Relaxed surfaces of LaNi4Ga (Cmmm)

Miller indices refer to the conventional cell with roughly a = 5.1 Å, b = 8.7 Å, c = 4.0 Å. A slab's termination, or an adsorbate's site, needn't be the most stable one. Unless it was free, the lattice is the bulk crystal's, which may come from another functional.

A (010) slab (2 Ga, 2 La and 8 Ni atoms), relaxed in RPBE with the first 6 atoms held:
12
Lattice="4.1004 0 0 0 5.2114 0 0 0 22.8462" pbc="T T F"
Ga 2.05 2.606 6.63
La 0 0 6.685
Ni 0 2.606 8.062
Ni 2.05 1.303 8.739
Ni 2.05 3.909 8.739
Ni 0 0 9.437
La 0 2.606 10.936
Ga 2.05 0 10.978
Ni 0 0 12.742
Ni 2.05 1.35 12.991
Ni 2.05 3.861 12.991
Ni 0 2.606 13.518

A (010) slab (2 Ga, 2 La and 8 Ni atoms), relaxed in RPBE with the first 6 atoms held:
12
Lattice="4.1004 0 0 0 5.2114 0 0 0 22.8462" pbc="T T F"
Ni 0 2.606 6.856
Ni 2.05 1.344 7.403
Ni 2.05 3.867 7.403
Ni 0 0 7.648
Ga 2.05 0 9.437
La 0 2.606 9.437
Ni 0 0 10.97
Ni 2.05 1.248 11.684
Ni 2.05 3.964 11.684
Ni 0 2.606 12.302
La 0 0 13.725
Ga 2.05 2.606 13.741

A (010) slab with H added as an adsorbate (4 Ga, 1 H, 4 La and 16 Ni atoms), relaxed in RPBE with the first 12 atoms held:
25
Lattice="4.1004 5.2114 0 -4.1004 5.2114 0 0 0 22.8462" pbc="T T F"
Ga -2.05 2.606 6.63
Ga 2.05 2.606 6.63
La 0 0 6.685
La 0 5.211 6.685
Ni 0 2.606 8.062
Ni 0 7.817 8.062
Ni -2.05 3.909 8.739
Ni 2.05 3.909 8.739
Ni -2.05 6.514 8.739
Ni 2.05 6.514 8.739
Ni 0 0 9.437
Ni 0 5.211 9.437
La -0.007 2.606 10.946
La 0.001 7.817 10.932
Ga -2.054 5.22 10.974
Ga 2.046 5.203 10.974
Ni -0.032 5.229 12.669
Ni 4.069 5.194 12.669
Ni -2.065 3.86 12.977
Ni 2.034 3.89 13.04
Ni -2.067 6.533 13.04
Ni 2.035 6.563 12.977
Ni -0.041 2.606 13.541
Ni 0.008 7.817 13.514
H 1.575 2.606 14.064

A (010) slab with H added as an adsorbate (4 Ga, 1 H, 4 La and 16 Ni atoms), relaxed in RPBE with the first 12 atoms held:
25
Lattice="4.1004 5.2114 0 -4.1004 5.2114 0 0 0 22.8462" pbc="T T F"
Ga -2.05 2.606 6.63
Ga 2.05 2.606 6.63
La 0 0 6.685
La 0 5.211 6.685
Ni 0 2.606 8.062
Ni 0 7.817 8.062
Ni -2.05 3.909 8.739
Ni 2.05 3.909 8.739
Ni -2.05 6.514 8.739
Ni 2.05 6.514 8.739
Ni 0 0 9.437
Ni 0 5.211 9.437
La 0.001 2.606 10.945
La -0.001 7.817 10.945
Ga -2.05 5.21 10.967
Ga 2.05 5.214 10.967
Ni 0 0 12.66
Ni 0 5.211 12.66
Ni -2.05 3.851 12.978
Ni 2.05 3.909 13.033
Ni -2.05 6.516 13.033
Ni 2.05 6.575 12.978
Ni 0.012 2.61 13.545
Ni -0.012 7.821 13.545
H 2.05 2.606 14.062

A (010) slab with N added as an adsorbate (4 Ga, 4 La, 1 N and 16 Ni atoms), relaxed in RPBE with the first 12 atoms held:
25
Lattice="4.1004 5.2114 0 -4.1004 5.2114 0 0 0 22.8462" pbc="T T F"
Ga -2.05 2.606 6.63
Ga 2.05 2.606 6.63
La 0 0 6.685
La 0 5.211 6.685
Ni 0 2.606 8.062
Ni 0 7.817 8.062
Ni -2.05 3.909 8.739
Ni 2.05 3.909 8.739
Ni -2.05 6.514 8.739
Ni 2.05 6.514 8.739
Ni 0 0 9.437
Ni 0 5.211 9.437
Ga -2.05 5.168 10.927
Ga 2.05 5.255 10.927
La -0.004 2.606 10.97
La 0.004 7.817 10.97
Ni 0 0 12.574
Ni 0 5.211 12.574
Ni -2.05 3.8 13.001
Ni 2.05 6.623 13.001
Ni 2.05 4.13 13.083
Ni -2.05 6.293 13.083
Ni 0.159 2.606 13.722
Ni -0.159 7.817 13.722
N 2.05 2.606 13.987

A (010) slab with N added as an adsorbate (4 Ga, 4 La, 1 N and 16 Ni atoms), relaxed in RPBE with the first 12 atoms held:
25
Lattice="4.1004 5.2114 0 -4.1004 5.2114 0 0 0 22.8462" pbc="T T F"
Ni 0 2.606 6.856
Ni 0 7.817 6.856
Ni -2.05 3.867 7.403
Ni 2.05 3.867 7.403
Ni -2.05 6.556 7.403
Ni 2.05 6.556 7.403
Ni 0 0 7.648
Ni 0 5.211 7.648
La 0 2.606 9.437
Ga -2.05 5.211 9.437
Ga 2.05 5.211 9.437
La 0 7.817 9.437
Ni 0.002 0.018 11.065
Ni 0 5.229 11.065
Ni -2.049 6.478 11.631
Ni 2.051 6.532 11.57
Ni -2.05 3.964 11.675
Ni 2.051 3.995 11.65
Ni 0.008 2.652 12.273
Ni -0.006 7.862 12.273
Ga -2.049 7.791 13.66
Ga -2.047 2.633 13.764
La 0.113 5.31 13.983
La 3.991 5.309 13.982
N 2.052 6.146 14.722

A (010) slab with N added as an adsorbate (4 Ga, 4 La, 1 N and 16 Ni atoms), relaxed in RPBE with the first 12 atoms held:
25
Lattice="4.1004 5.2114 0 -4.1004 5.2114 0 0 0 22.8462" pbc="T T F"
Ga -2.05 2.606 6.63
Ga 2.05 2.606 6.63
La 0 0 6.685
La 0 5.211 6.685
Ni 0 2.606 8.062
Ni 0 7.817 8.062
Ni -2.05 3.909 8.739
Ni 2.05 3.909 8.739
Ni -2.05 6.514 8.739
Ni 2.05 6.514 8.739
Ni 0 0 9.437
Ni 0 5.211 9.437
La 0 7.78 10.863
La 0 2.624 10.98
Ga -2.044 5.216 10.966
Ga 2.044 5.216 10.966
Ni 0 5.352 12.693
Ni 0 10.173 12.714
Ni -2.032 3.867 12.954
Ni 2.032 3.867 12.954
Ni -2.234 6.557 13.096
Ni 2.234 6.557 13.096
Ni 0 7.765 13.458
N 0 1.329 13.559
Ni 0 3.051 13.814
